Relaxed point defects in BiInS (C2/m)

Each is one defect in a periodic cell, named by the atoms that it adds and removes. Nearby atoms may have rearranged, and its site needn't be the most stable one. Unless it was free, the lattice is the bulk crystal's, which may come from another functional.

One interstitial In atom (Bi16In17S16, charge +1), relaxed in r2SCAN+rVV10:
49
Lattice="3.433 -8.1685 -7.0076 3.433 8.1685 -7.0076 9.0481 0 7.1232" pbc="T T T"
Bi 7.234 -0.061 -10.833
S 5.387 -2.05 -7.89
S 11.564 0.034 -7.949
S 5.306 2.054 -7.916
S 5.282 -6.133 -7.67
In 14.133 0 -7.614
In 7.907 2.042 -7.625
In 7.95 -2.032 -7.513
In 11.471 -2.036 -6.427
In 5.289 0.021 -6.371
In 11.537 2.047 -6.357
In 5.316 4.088 -6.364
In 5.291 -3.997 -6.23
S 7.867 -4.089 -5.977
S 7.849 0.051 -6.01
S 7.886 4.055 -6.036
Bi 9.961 5.998 -4.058
Bi 10.134 -6.113 -3.96
Bi 9.936 -1.976 -4.002
Bi 3.931 -0.181 -3.871
Bi 10.134 2.064 -3.874
Bi 3.835 -4.025 -3.796
Bi 3.991 4.261 -3.847
In 1.769 2.058 -3.556
Bi 12.179 -0.056 -3.192
Bi 12.221 4.146 -3.152
Bi 5.881 -6.142 -3.1
Bi 12.068 -3.897 -3.111
Bi 6.068 -2.101 -2.988
Bi 5.884 2.019 -3.028
Bi 6.07 6.271 -2.913
S 8.157 -4.13 -0.966
S 8.153 -0.002 -1.008
S 8.135 4.103 -0.995
S 1.964 -2.04 -0.915
In 10.73 -0.095 -0.755
In 10.715 4.2 -0.737
In 10.717 -4.106 -0.612
In 4.542 -2.05 -0.557
In 4.453 2.031 -0.529
In 8.07 -2.046 0.539
In 8.141 2.046 0.554
S 10.741 2.044 0.683
In 1.871 -0.112 0.764
S 10.706 -6.131 0.942
S 10.637 -2.036 0.908
S 10.616 6.123 0.945
S 4.449 -0.023 1.022
Bi 8.607 -0.168 3.888

One interstitial In atom (Bi16In17S16, charge +3), relaxed in r2SCAN+rVV10:
49
Lattice="3.433 -8.1685 -7.0076 3.433 8.1685 -7.0076 9.0481 0 7.1232" pbc="T T T"
Bi 7.061 0.067 -11.043
Bi 9.389 -1.559 -10.007
S 5.336 -2.046 -8.052
S 5.254 2.047 -7.994
S 5.241 6.118 -7.987
S 11.489 0.034 -7.79
In 7.834 1.938 -7.715
In 7.882 -2.033 -7.597
In 14.052 0.017 -7.456
In 5.214 -4.089 -6.493
In 5.187 -0.03 -6.484
In 5.249 4.081 -6.466
In 11.412 2.12 -6.312
In 11.432 -1.99 -6.237
S 7.881 4.081 -6.214
S 7.806 -4.101 -6.123
S 7.755 0.018 -6.043
S 14.007 -2.06 -5.924
S 13.983 2.077 -5.928
Bi 3.615 -0.085 -4.083
Bi 3.73 -4.093 -4.012
Bi 9.931 -6.067 -3.786
Bi 9.918 -2.091 -3.804
Bi 10.116 2.093 -3.768
Bi 4.201 4.094 -3.779
Bi 10.099 6.098 -3.777
In 7.579 4.051 -3.53
Bi 5.835 -6.113 -3.186
Bi 5.821 -2.059 -3.181
Bi 12.092 -4.067 -2.998
Bi 12.05 -0.112 -2.967
Bi 5.925 1.544 -3.01
Bi 12.189 4.097 -2.911
S 1.875 2.024 -1.044
S 8.047 -4.069 -0.892
S 8.071 -0.019 -0.79
S 8.046 4.074 -0.832
In 4.385 -1.946 -0.708
In 4.423 2.002 -0.599
In 10.647 -4.076 -0.516
In 10.634 -0.016 -0.47
In 10.671 4.086 -0.478
In 1.736 0.02 0.546
In 7.99 -2.088 0.701
In 8.016 1.985 0.79
S 4.314 -0.031 0.966
S 10.563 -2.056 1.088
S 10.593 2.057 1.075
Bi 8.613 0.11 4.073

One interstitial In atom (Bi16In17S16, charge -1), relaxed in r2SCAN+rVV10:
49
Lattice="3.433 -8.1685 -7.0076 3.433 8.1685 -7.0076 9.0481 0 7.1232" pbc="T T T"
Bi 7.245 -0.097 -10.703
S 5.321 1.861 -8.068
S 11.562 0.009 -8.026
S 5.382 -2.131 -7.837
In 14.119 0.001 -7.615
S 5.231 -6.107 -7.526
In 7.817 2.058 -7.484
In 7.946 -2.027 -7.377
In 4.799 4.124 -6.652
In 11.463 -2.053 -6.471
In 5.167 -0.011 -6.38
In 11.416 1.988 -6.376
In 5.267 -3.987 -6.112
S 7.473 4.095 -5.993
S 7.839 -4.109 -5.863
S 13.98 -1.9 -5.94
S 7.72 0.06 -5.863
Bi 9.87 5.947 -4.053
Bi 10.055 -6.139 -4.019
Bi 9.913 -1.937 -4.017
Bi 3.848 -0.212 -3.824
Bi 10.089 2.055 -3.828
Bi 3.954 4.225 -3.758
Bi 3.798 -4.069 -3.685
In 1.754 2.089 -3.341
Bi 12.151 4.145 -3.257
Bi 12.155 -0.073 -3.16
Bi 11.966 -3.94 -3.122
Bi 5.862 -6.167 -2.957
Bi 5.816 1.995 -2.986
Bi 6.006 -2.096 -2.89
Bi 6.026 6.165 -2.795
S 1.968 -1.79 -1.045
S 8.166 -0.009 -1.024
S 8.412 4.095 -0.972
S 8.067 -4.138 -0.949
In 10.749 -0.136 -0.673
In 10.62 -4.134 -0.612
In 4.45 -2.047 -0.46
In 4.418 2.022 -0.453
In 11.123 4.179 -0.483
In 7.986 -2.042 0.549
In 8.149 2.053 0.527
In 1.821 -0.127 0.847
S 10.608 -6.134 0.946
S 10.567 -2.114 0.946
S 10.683 1.901 0.857
S 4.407 -0.026 1.133
Bi 8.543 -0.164 3.839

One interstitial In atom (Bi16In17S16, charge -3), relaxed in r2SCAN+rVV10:
49
Lattice="3.433 -8.1685 -7.0076 3.433 8.1685 -7.0076 9.0481 0 7.1232" pbc="T T T"
Bi 7.23 -0.053 -10.71
S 5.286 2.053 -8.152
S 5.427 -2.153 -8.078
S 11.875 0.018 -7.927
S 5.486 -6.089 -7.688
In 7.786 2.062 -7.52
In 7.931 -2.002 -7.435
In 14.559 -0.069 -7.251
In 4.888 -0.016 -6.604
In 4.871 4.139 -6.614
In 11.424 -2.018 -6.458
In 11.554 1.993 -6.366
In 5.169 -3.977 -6.31
S 7.504 0.06 -5.964
S 7.51 4.041 -5.938
S 7.734 -3.99 -5.824
S 14.067 2.108 -5.778
S 13.879 -2.154 -5.716
Bi 9.855 5.942 -4.069
Bi 9.889 -1.928 -3.98
Bi 10.01 -6.127 -3.918
Bi 10.101 2.014 -3.863
Bi 3.805 -4.023 -3.758
Bi 3.952 -0.144 -3.742
Bi 3.965 4.19 -3.733
Bi 12.153 -0.092 -3.151
Bi 12.126 4.145 -3.178
Bi 11.971 -3.957 -3.126
Bi 5.844 -6.141 -2.994
Bi 5.904 2.02 -3.002
Bi 6.036 -2.144 -2.894
Bi 6.026 6.261 -2.873
S 2.037 -1.981 -1.161
S 8.293 4.184 -1.061
S 8.279 -4.186 -0.971
S 8.3 -0.092 -1.039
In 10.903 -0.128 -0.502
In 10.909 4.204 -0.49
In 10.856 -4.108 -0.41
In 4.498 -2.082 -0.424
In 4.666 2.006 -0.287
In 7.854 2.059 0.4
In 7.978 -2.091 0.517
In 1.517 -0.115 0.577
S 10.46 2.03 0.819
S 10.498 -2.068 1.147
S 4.166 -0.112 1.159
In 10.738 1.981 3.637
Bi 8.461 -0.15 3.813

One interstitial In atom (Bi16In17S16, charge -2, atomic moments summing to 0.6 μB), loosely relaxed in r2SCAN+rVV10:
49
Lattice="3.433 -8.1685 -7.0076 3.433 8.1685 -7.0076 9.0481 0 7.1232" pbc="T T T"
Bi 7.196 -0.068 -10.694
S 5.312 2.03 -8.143
S 5.395 -2.167 -8.002
S 11.823 0.015 -7.948
S 5.281 -6.041 -7.634
In 7.818 2.055 -7.515
In 7.918 -2.021 -7.43
In 14.466 -0.036 -7.316
In 4.958 -0.003 -6.561
In 4.887 4.119 -6.606
In 11.44 -2.027 -6.465
In 11.502 1.992 -6.369
In 5.213 -3.943 -6.193
S 7.521 4.061 -5.952
S 7.793 -4.051 -5.85
S 7.551 0.048 -5.95
S 13.908 -2.096 -5.757
Bi 9.864 5.939 -4.087
Bi 10.007 -6.148 -4.031
Bi 9.894 -1.913 -3.997
Bi 3.936 -0.164 -3.758
Bi 10.115 2.016 -3.84
Bi 3.813 -4.029 -3.705
Bi 3.97 4.182 -3.734
In 1.706 1.989 -3.432
Bi 11.946 -3.969 -3.151
Bi 12.18 -0.096 -3.181
Bi 12.148 4.151 -3.218
Bi 5.844 -6.177 -3.012
Bi 5.884 2.006 -2.903
Bi 6.012 6.253 -2.856
Bi 6.035 -2.118 -2.849
S 1.993 -1.965 -1.142
S 8.156 -4.158 -0.963
S 8.336 -0.041 -1.017
S 8.34 4.131 -1.021
In 10.723 -4.136 -0.538
In 10.964 -0.143 -0.535
In 10.988 4.222 -0.496
In 4.452 -2.049 -0.424
In 4.422 2.004 -0.376
In 8.031 -2.049 0.54
In 8.095 2.052 0.48
In 1.474 -0.13 0.609
S 10.64 2.012 0.848
S 10.625 -6.038 1.141
S 10.57 -2.133 1.06
S 4.133 -0.057 1.143
Bi 8.474 -0.158 3.826

One interstitial S atom (Bi16In16S17, charge +2), relaxed in r2SCAN+rVV10:
49
Lattice="3.433 -8.1685 -7.0076 3.433 8.1685 -7.0076 9.0481 0 7.1232" pbc="T T T"
Bi 7.172 0.138 -11.079
S 5.304 -2.062 -8.158
S 5.219 2.062 -8.107
S 11.47 -0.065 -7.917
In 7.874 -2.003 -7.794
In 7.785 2.11 -7.73
In 14.048 -0.041 -7.485
In 5.12 4.207 -6.672
In 5.213 -0.021 -6.601
In 5.305 -4.012 -6.506
In 11.399 1.981 -6.357
In 11.292 -2.074 -6.329
S 7.758 0.032 -6.214
S 7.67 4.133 -6.165
S 7.86 -3.936 -6.077
S 13.975 2.002 -5.927
Bi 3.487 4.452 -4.27
S 5.007 2.262 -4.235
Bi 3.661 -0.028 -4.149
Bi 3.89 -3.864 -4
Bi 10.032 1.984 -3.859
Bi 9.932 -2.121 -3.798
Bi 9.94 -6.182 -3.683
Bi 9.937 6.068 -3.709
Bi 5.822 6.149 -3.297
Bi 5.865 -6.032 -3.164
Bi 6.001 -1.773 -3.061
Bi 12.057 -4.119 -2.964
Bi 12.065 -0.097 -3.038
Bi 12.097 4.031 -3.011
Bi 6.729 1.723 -2.328
S 1.925 -1.876 -1.193
S 2.081 2.129 -1.068
S 8.067 -4.095 -0.83
S 8.023 3.861 -0.826
In 4.457 -1.956 -0.628
S 8.098 -0.099 -0.604
In 10.655 -4.128 -0.47
In 10.703 -0.098 -0.509
In 10.664 3.972 -0.544
In 4.567 2.042 -0.371
In 1.776 0.076 0.454
In 7.998 -2.216 0.888
In 8.107 1.966 0.991
S 10.432 6.023 1.004
S 10.593 -2.085 1.119
S 4.308 -0.047 1.077
S 10.665 1.96 1.059
Bi 8.631 -0.068 4.074

One interstitial S atom (Bi16In16S17, charge +4), loosely relaxed in r2SCAN+rVV10:
49
Lattice="3.433 -8.1685 -7.0076 3.433 8.1685 -7.0076 9.0481 0 7.1232" pbc="T T T"
Bi 7.19 -0.227 -11.087
S 5.369 1.991 -7.983
S 11.467 0.01 -7.878
S 5.175 -1.85 -7.693
In 7.968 2.004 -7.686
In 7.772 -2.026 -7.547
In 14.038 -0.017 -7.523
In 5.369 4.085 -6.565
In 5.156 -4.124 -6.467
In 11.429 2.133 -6.385
In 11.371 -1.949 -6.236
In 5.453 0.184 -6.21
S 7.915 4.12 -6.213
S 7.697 -4.021 -5.957
S 7.962 0.045 -6.014
S 14.002 2.024 -5.956
Bi 3.66 3.901 -4.209
Bi 3.606 -4.51 -4.063
S 4.434 1.224 -4.123
Bi 10.02 2.102 -3.911
Bi 9.992 6.198 -3.889
Bi 10.017 -5.9 -3.751
Bi 10.032 -2.001 -3.709
Bi 2.749 -1.085 -3.718
Bi 5.652 -2.224 -3.403
Bi 5.935 -6.318 -3.17
Bi 12.138 0.103 -3.096
Bi 12.08 4.142 -3.093
Bi 12.224 -3.954 -2.958
Bi 5.91 6.042 -2.988
Bi 6.44 2.651 -2.69
S 1.928 -1.983 -1.086
S 2.014 2.058 -1.077
S 8.206 -3.951 -0.881
S 8.094 0.141 -0.827
S 8.019 4.109 -0.84
In 4.578 -1.997 -0.727
In 10.681 0.217 -0.662
In 10.658 4.151 -0.635
In 10.756 -4.123 -0.51
In 4.537 2.161 -0.531
In 1.9 0.058 0.513
In 8.089 -1.937 0.706
In 8.075 2.103 0.833
S 4.477 0.004 0.851
S 10.759 -1.871 0.958
S 10.655 2.172 1
S 10.542 6.089 1.02
Bi 8.542 0.112 4.01

One interstitial S atom (Bi16In16S17, charge -2), loosely relaxed in r2SCAN+rVV10:
49
Lattice="3.433 -8.1685 -7.0076 3.433 8.1685 -7.0076 9.0481 0 7.1232" pbc="T T T"
Bi 7.312 0.066 -10.8
S 5.898 2.823 -8.541
S 5.326 -2.145 -8.06
S 11.515 0.1 -7.889
S 5.259 6.26 -7.822
In 7.878 -2.03 -7.682
In 14.093 0.063 -7.525
In 8.077 2.219 -7.513
In 11.409 -2.081 -6.515
In 5.192 4.012 -6.488
In 5.284 -4.126 -6.411
In 5.076 -0.289 -6.328
S 7.893 -4.129 -6.189
S 7.627 0.062 -6.172
In 11.466 2.049 -6.195
S 13.961 -1.939 -5.991
S 14.04 2.052 -5.919
S 7.795 4.114 -5.788
Bi 9.833 -2.161 -4.131
Bi 3.82 4.047 -3.946
Bi 9.915 -6.225 -3.83
Bi 3.915 -4.149 -3.839
Bi 3.829 -0.2 -3.76
Bi 10.008 1.961 -3.726
Bi 10.033 6.058 -3.722
Bi 11.978 -0.295 -3.232
Bi 5.884 1.954 -3.176
Bi 11.986 -4.116 -3.145
Bi 5.924 6.076 -3.13
Bi 6.057 -6.145 -3.021
Bi 12.092 3.991 -2.862
Bi 5.946 -2.119 -2.842
S 1.882 2.006 -1.004
S 8.142 4.017 -1.035
S 8.042 -4.054 -0.733
S 8.239 0.007 -0.716
In 4.462 1.983 -0.702
In 10.79 -0.329 -0.62
In 10.667 -4.097 -0.536
In 4.379 -2.108 -0.446
In 10.696 4.016 -0.323
S 12.58 1.335 -0.23
In 1.817 0.104 0.7
In 7.93 2.128 0.702
In 8.073 -2.043 0.844
S 4.411 0.049 0.982
S 10.642 -2.129 1.169
S 10.194 2.597 1.655
Bi 8.66 0.008 4.015

One interstitial S atom (Bi16In16S17, charge -4), loosely relaxed in r2SCAN+rVV10:
49
Lattice="3.433 -8.1685 -7.0076 3.433 8.1685 -7.0076 9.0481 0 7.1232" pbc="T T T"
Bi 7.162 -0.192 -10.788
S 5.379 -2.213 -7.972
S 11.65 0.068 -7.951
S 5.072 2.143 -7.861
S 5.316 6.157 -7.786
In 14.255 -0.023 -7.7
In 7.918 -1.984 -7.478
In 7.615 2.021 -7.539
S 5.587 -6.152 -7.435
In 11.474 -1.99 -6.423
In 4.857 -0.074 -6.414
In 11.701 2.017 -6.322
In 5.319 -4.018 -6.158
In 5.076 4.109 -6.198
S 7.498 0.052 -5.969
S 7.682 3.979 -5.92
S 7.855 -3.894 -5.784
Bi 9.88 6.144 -3.982
Bi 10.038 -1.965 -3.944
Bi 10.261 1.975 -3.858
Bi 10.158 -6.101 -3.817
Bi 3.724 -3.974 -3.786
Bi 3.661 -0.047 -3.664
Bi 3.681 4.061 -3.669
Bi 12.248 -4.102 -3.168
Bi 12.167 4.266 -3.208
Bi 5.767 1.941 -3.141
Bi 5.664 -6.159 -2.972
Bi 12.274 -0.132 -3.045
Bi 5.966 -2.129 -2.881
Bi 5.976 6.082 -2.942
S 8.207 -0.163 -1.094
S 8.026 4.279 -1.126
S 8.285 -4.196 -0.921
In 10.585 4.216 -0.88
In 10.888 -4.023 -0.561
In 10.757 -0.079 -0.582
In 4.471 -2.125 -0.438
In 4.803 2.027 -0.281
In 7.734 2.062 0.351
In 7.935 -2.095 0.545
S 10.363 2.167 0.501
S 10.836 -6.181 0.936
In 1.901 -0.073 0.904
S 10.627 6.088 0.879
S 10.488 -2.009 1.107
S 4.442 -0.172 1.209
S 10.779 1.949 3.562
Bi 8.788 -0.054 3.783

One interstitial S atom (Bi16In16S17, charge +1, atomic moments summing to 0.7 μB), relaxed in r2SCAN+rVV10:
49
Lattice="3.433 -8.1685 -7.0076 3.433 8.1685 -7.0076 9.0481 0 7.1232" pbc="T T T"
Bi 7.279 0.102 -11.04
S 5.336 -2.127 -8.189
S 5.239 2.077 -8.154
In 7.9 -2.033 -7.789
S 11.464 -0.03 -7.826
In 7.798 2.099 -7.727
In 14.05 0.006 -7.469
In 5.159 -0.035 -6.679
In 5.117 4.194 -6.667
In 5.34 -4.079 -6.532
In 11.397 2.005 -6.268
In 11.379 -2.03 -6.214
S 7.705 0.01 -6.226
S 7.673 4.141 -6.185
S 7.898 -4.011 -6.138
S 13.97 -2.009 -5.882
S 13.981 2.027 -5.903
Bi 3.498 -0.192 -4.298
S 4.878 2.104 -4.346
Bi 3.513 4.383 -4.247
Bi 3.845 -4.039 -4.071
Bi 10.052 2.035 -3.751
Bi 9.903 -6.138 -3.736
Bi 9.95 -2.042 -3.733
Bi 9.916 6.082 -3.698
Bi 5.871 6.051 -3.277
Bi 5.907 -1.725 -3.167
Bi 5.933 -6.037 -3.121
Bi 12.032 -4.118 -2.952
Bi 12.098 -0.049 -2.952
Bi 12.097 4.11 -2.936
Bi 6.658 1.431 -2.552
S 1.89 -1.878 -1.171
S 2.095 2.078 -1.119
S 8.036 -4.1 -0.786
In 4.439 -1.965 -0.691
S 8.096 4.067 -0.721
S 8.134 -0.048 -0.557
In 10.625 -4.134 -0.473
In 4.627 2 -0.531
In 10.717 -0.038 -0.433
In 10.676 4.1 -0.439
In 1.829 0.084 0.474
In 7.975 -2.177 0.89
In 8.057 2.082 0.919
S 4.361 -0.052 1.016
S 10.571 -2.108 1.119
S 10.623 2.034 1.109
Bi 8.577 -0.011 4.052

One interstitial S atom (Bi16In16S17, charge +3, atomic moments summing to 0.7 μB), loosely relaxed in r2SCAN+rVV10:
49
Lattice="3.433 -8.1685 -7.0076 3.433 8.1685 -7.0076 9.0481 0 7.1232" pbc="T T T"
Bi 7.268 -0.252 -11.001
S 5.341 2.027 -7.95
S 11.477 -0.009 -7.865
S 5.201 -1.912 -7.707
In 7.934 2.015 -7.633
In 7.795 -2.026 -7.476
In 14.057 -0.002 -7.537
In 5.33 4.119 -6.497
In 5.175 -4.17 -6.429
In 11.418 2.121 -6.389
In 11.453 -1.974 -6.214
In 5.36 0.156 -6.242
S 7.885 4.145 -6.181
S 7.877 0.053 -5.958
S 13.992 2.024 -5.97
S 7.715 -4.058 -5.938
S 4.378 1.231 -4.156
Bi 3.66 3.915 -4.143
Bi 3.659 -4.526 -4.016
Bi 2.704 -0.964 -3.882
Bi 10.031 2.128 -3.896
Bi 10.029 6.17 -3.898
Bi 9.987 -5.923 -3.831
Bi 10.044 -1.983 -3.735
Bi 5.562 -2.173 -3.419
Bi 5.949 -6.322 -3.098
Bi 12.158 0.112 -3.106
Bi 12.134 4.139 -3.077
Bi 12.201 -3.993 -3.006
Bi 6.013 6.05 -2.859
Bi 6.346 2.802 -2.791
S 2.004 2.022 -1.053
S 1.871 -1.986 -1.02
S 8.186 -3.978 -0.904
S 8.096 0.114 -0.869
In 4.487 -2.015 -0.766
S 8.118 4.149 -0.807
In 10.672 0.197 -0.691
In 10.743 -4.169 -0.562
In 4.544 2.164 -0.581
In 10.717 4.163 -0.602
In 1.934 0.038 0.575
In 8.075 -1.948 0.665
S 4.518 0.006 0.807
In 8.077 2.094 0.77
S 10.746 -1.919 0.883
S 10.651 2.141 0.979
S 10.622 6.136 1.031
Bi 8.537 0.133 3.986

One interstitial S atom (Bi16In16S17, charge -1, atomic moments summing to 0.7 μB), loosely relaxed in r2SCAN+rVV10:
49
Lattice="3.433 -8.1685 -7.0076 3.433 8.1685 -7.0076 9.0481 0 7.1232" pbc="T T T"
Bi 7.29 0.018 -10.821
S 5.691 2.583 -8.51
S 5.25 -2.149 -7.935
S 11.502 0.108 -7.893
In 7.821 -2.07 -7.638
In 14.079 0.059 -7.557
In 7.978 2.113 -7.534
S 3.622 1.446 -7.09
In 11.375 -2.057 -6.508
In 5.204 4.061 -6.497
In 5.223 -4.16 -6.332
In 11.486 2.095 -6.239
S 7.82 -4.117 -6.079
In 5.092 -0.35 -6.143
S 7.632 0.015 -6.108
S 13.943 -1.936 -6
S 7.765 4.05 -5.852
Bi 9.875 -2.125 -4.07
Bi 3.796 4.054 -3.959
Bi 9.923 -6.193 -3.878
Bi 3.861 -4.145 -3.778
Bi 10.028 2.016 -3.778
Bi 10.049 6.087 -3.815
Bi 3.796 -0.212 -3.623
Bi 12.051 -0.208 -3.302
Bi 12.022 -4.114 -3.179
Bi 5.844 1.975 -3.132
Bi 5.898 6.055 -3.069
Bi 6.001 -6.166 -3.001
Bi 12.103 4.047 -2.899
Bi 5.964 -2.146 -2.836
S 8.118 4.053 -1.027
S 1.9 -1.937 -0.873
S 1.855 2.008 -0.935
S 8.094 -4.037 -0.802
S 8.299 0.025 -0.811
In 10.879 -0.234 -0.714
In 10.694 -4.098 -0.612
In 4.442 2.023 -0.642
In 4.47 -2.096 -0.411
In 10.667 4.066 -0.375
In 7.94 2.097 0.65
In 1.827 0.043 0.701
In 8.151 -2.002 0.769
S 10.634 -6.091 1.025
S 10.725 -2.09 1.027
S 4.412 0.045 1.008
S 10.27 2.464 1.513
Bi 8.654 0.033 3.986

One interstitial S atom (Bi16In16S17, charge -3, atomic moments summing to 0.6 μB), loosely relaxed in r2SCAN+rVV10:
49
Lattice="3.433 -8.1685 -7.0076 3.433 8.1685 -7.0076 9.0481 0 7.1232" pbc="T T T"
Bi 7.144 -0.204 -10.713
S 11.668 0.069 -8.014
S 5.351 -2.131 -7.817
In 14.27 -0.005 -7.754
S 5.103 2.028 -7.751
S 5.283 6.129 -7.729
In 7.944 -2.029 -7.453
In 7.672 2.025 -7.505
S 5.44 -6.147 -7.391
In 11.5 -1.979 -6.475
In 11.687 2.024 -6.388
In 5.095 -0.081 -6.207
In 5.076 4.067 -6.159
In 5.288 -4.016 -6.075
S 7.689 0.038 -5.925
S 7.676 3.983 -5.887
S 7.847 -3.978 -5.783
Bi 10.039 -1.97 -4.012
Bi 9.898 6.159 -3.993
Bi 10.168 -6.123 -3.895
Bi 10.267 2.017 -3.92
Bi 3.685 -3.987 -3.727
Bi 3.668 -0.067 -3.666
Bi 3.641 4.062 -3.651
Bi 12.246 -4.072 -3.211
Bi 12.189 4.273 -3.239
Bi 12.27 -0.116 -3.11
Bi 5.662 -6.165 -2.964
Bi 5.745 1.995 -3.009
Bi 5.976 6.063 -2.929
Bi 5.931 -2.136 -2.842
S 8.106 -0.102 -1.113
S 8.058 4.225 -1.114
S 8.219 -4.164 -0.967
In 10.626 4.188 -0.896
In 10.655 -0.072 -0.761
In 10.807 -4.023 -0.686
In 4.441 -2.116 -0.397
In 4.631 2.02 -0.275
In 7.856 2.069 0.377
In 7.945 -2.072 0.535
S 10.476 2.109 0.48
S 10.653 6.102 0.823
S 10.824 -6.135 0.851
S 10.545 -1.99 0.942
In 1.838 -0.089 0.954
S 4.398 -0.124 1.223
S 10.774 1.972 3.594
Bi 8.828 -0.039 3.745

Bi in place of one In atom (Bi17In15S16, charge +2), relaxed in r2SCAN+rVV10:
48
Lattice="3.433 -8.1685 -7.0076 3.433 8.1685 -7.0076 9.0481 0 7.1232" pbc="T T T"
Bi 7.121 0.03 -10.56
S 5.312 -5.986 -7.991
S 5.298 -1.976 -7.968
S 5.276 2.03 -7.992
S 5.277 6.022 -8.034
S 11.464 -0.017 -7.833
In 7.867 -1.994 -7.661
In 7.838 2.04 -7.718
In 14.029 -0.023 -7.603
In 5.274 0.039 -6.371
In 5.254 4.012 -6.361
In 5.252 -3.948 -6.348
In 11.493 -2.043 -6.233
In 11.484 2.004 -6.228
S 7.841 -3.996 -6.083
S 7.881 0.05 -6.128
S 7.852 4.037 -6.142
Bi 9.952 -6.165 -3.863
Bi 3.787 -3.99 -3.891
Bi 3.833 0.062 -3.901
Bi 3.828 4.06 -3.867
Bi 10.002 -2.037 -3.795
Bi 10.034 1.997 -3.772
Bi 9.998 6.078 -3.809
Bi 5.889 -6.112 -3.227
Bi 5.907 6.2 -3.167
Bi 5.93 -1.984 -3.065
Bi 12.047 -4.133 -3.032
Bi 12.109 -0.047 -2.955
Bi 5.961 2.054 -3.016
Bi 12.102 4.062 -2.991
S 8.052 -4.156 -0.82
S 8.091 -0.04 -0.833
S 8.092 4.111 -0.819
In 4.433 -2.054 -0.632
In 4.459 2.091 -0.575
In 10.642 -4.133 -0.534
In 10.67 -0.034 -0.481
In 10.672 4.07 -0.504
Bi 1.531 0.022 0.481
In 8.027 -2.088 0.726
In 8.02 2.033 0.697
S 10.664 -6.193 1.03
S 4.104 -0.003 0.979
S 10.67 6.157 1.032
S 10.605 -2.106 1.052
S 10.59 2.031 1.064
Bi 8.64 -0.006 3.946

Bi in place of one In atom (Bi17In15S16, charge -2), loosely relaxed in r2SCAN+rVV10:
48
Lattice="3.433 -8.1685 -7.0076 3.433 8.1685 -7.0076 9.0481 0 7.1232" pbc="T T T"
Bi 6.862 -0.095 -10.517
S 5.315 -5.864 -7.972
S 11.804 0.003 -7.995
S 5.274 -1.984 -7.764
S 5.287 2 -7.787
S 5.281 5.952 -7.835
In 7.875 -2.066 -7.461
In 14.512 0 -7.461
In 7.891 2.058 -7.493
In 11.509 -2.036 -6.508
In 11.498 2.052 -6.521
In 5.197 -4.026 -6.244
In 5.246 0.016 -6.184
In 5.199 4.005 -6.207
S 7.77 -4.096 -5.865
S 7.823 0.004 -5.92
S 7.774 4.079 -5.877
Bi 10.044 -2.06 -4.024
Bi 10.033 2.119 -4.029
Bi 10.075 -6.076 -3.93
Bi 10.064 6.137 -3.943
Bi 3.716 -4.077 -3.791
Bi 3.727 4.001 -3.753
Bi 3.758 -0.024 -3.744
Bi 12.064 0.031 -3.202
Bi 5.679 -6.295 -3.078
Bi 12.171 -4.025 -3.123
Bi 12.161 4.084 -3.135
Bi 5.726 6.174 -3.011
Bi 5.814 -2.105 -2.899
Bi 5.835 2.027 -2.894
S 8.116 -4.069 -1.087
S 8.103 4.071 -1.052
S 8.087 0.013 -0.986
In 10.691 -4.036 -0.676
In 10.655 0.005 -0.718
In 10.689 4.047 -0.69
In 4.383 -1.999 -0.391
In 4.38 1.996 -0.404
In 8.006 -2.054 0.551
In 8.033 2.057 0.58
Bi 1.256 0.042 0.677
S 10.604 -1.995 0.868
S 10.629 2.009 0.864
S 10.569 -5.94 0.985
S 10.578 5.952 0.967
S 4.712 -0.002 1.086
Bi 8.684 0.017 3.793

Bi in place of one In atom (Bi17In15S16, charge -4), loosely relaxed in r2SCAN+rVV10:
48
Lattice="3.433 -8.1685 -7.0076 3.433 8.1685 -7.0076 9.0481 0 7.1232" pbc="T T T"
Bi 8.18 0.003 -12.918
Bi 6.667 -0.012 -10.241
S 5.318 -5.915 -8.121
S 11.801 -0.007 -7.977
S 5.514 1.986 -7.881
S 5.534 -1.997 -7.842
In 8.252 -2.082 -7.413
In 8.217 2.108 -7.401
In 14.436 -0.011 -7.192
In 11.198 -2.074 -6.588
In 11.215 2.074 -6.591
In 5.22 4.086 -6.464
In 5.253 -4.078 -6.394
In 5.401 0.009 -6.284
S 13.785 -2.206 -5.912
S 7.725 4.26 -5.859
S 7.753 -4.28 -5.822
S 7.87 0.047 -5.76
Bi 3.71 -4.014 -3.953
Bi 3.681 4.007 -4.016
Bi 9.964 -2.128 -3.922
Bi 3.829 0 -3.889
Bi 9.953 2.162 -3.911
Bi 10.139 -6.168 -3.772
Bi 10.158 6.167 -3.76
Bi 5.584 6.317 -3.523
Bi 5.597 -6.347 -3.435
Bi 11.965 0.011 -3.22
Bi 12.159 -4.005 -3.01
Bi 5.858 -2.106 -3.026
Bi 5.833 2.13 -3.036
Bi 12.165 4.002 -2.991
S 1.914 -2.234 -1.165
S 8.109 -3.944 -1.029
S 8.125 3.94 -0.988
S 8.065 -0.007 -0.935
In 10.642 -0.014 -0.698
In 10.658 -4.052 -0.565
In 4.368 -1.987 -0.55
In 4.356 2.011 -0.549
In 10.676 4.045 -0.526
In 8.005 -2.011 0.668
In 8.015 1.987 0.674
S 10.613 -1.973 0.942
S 4.77 0.006 0.891
S 10.616 1.934 0.951
S 10.357 -5.955 1.066
Bi 8.798 0.007 4.123
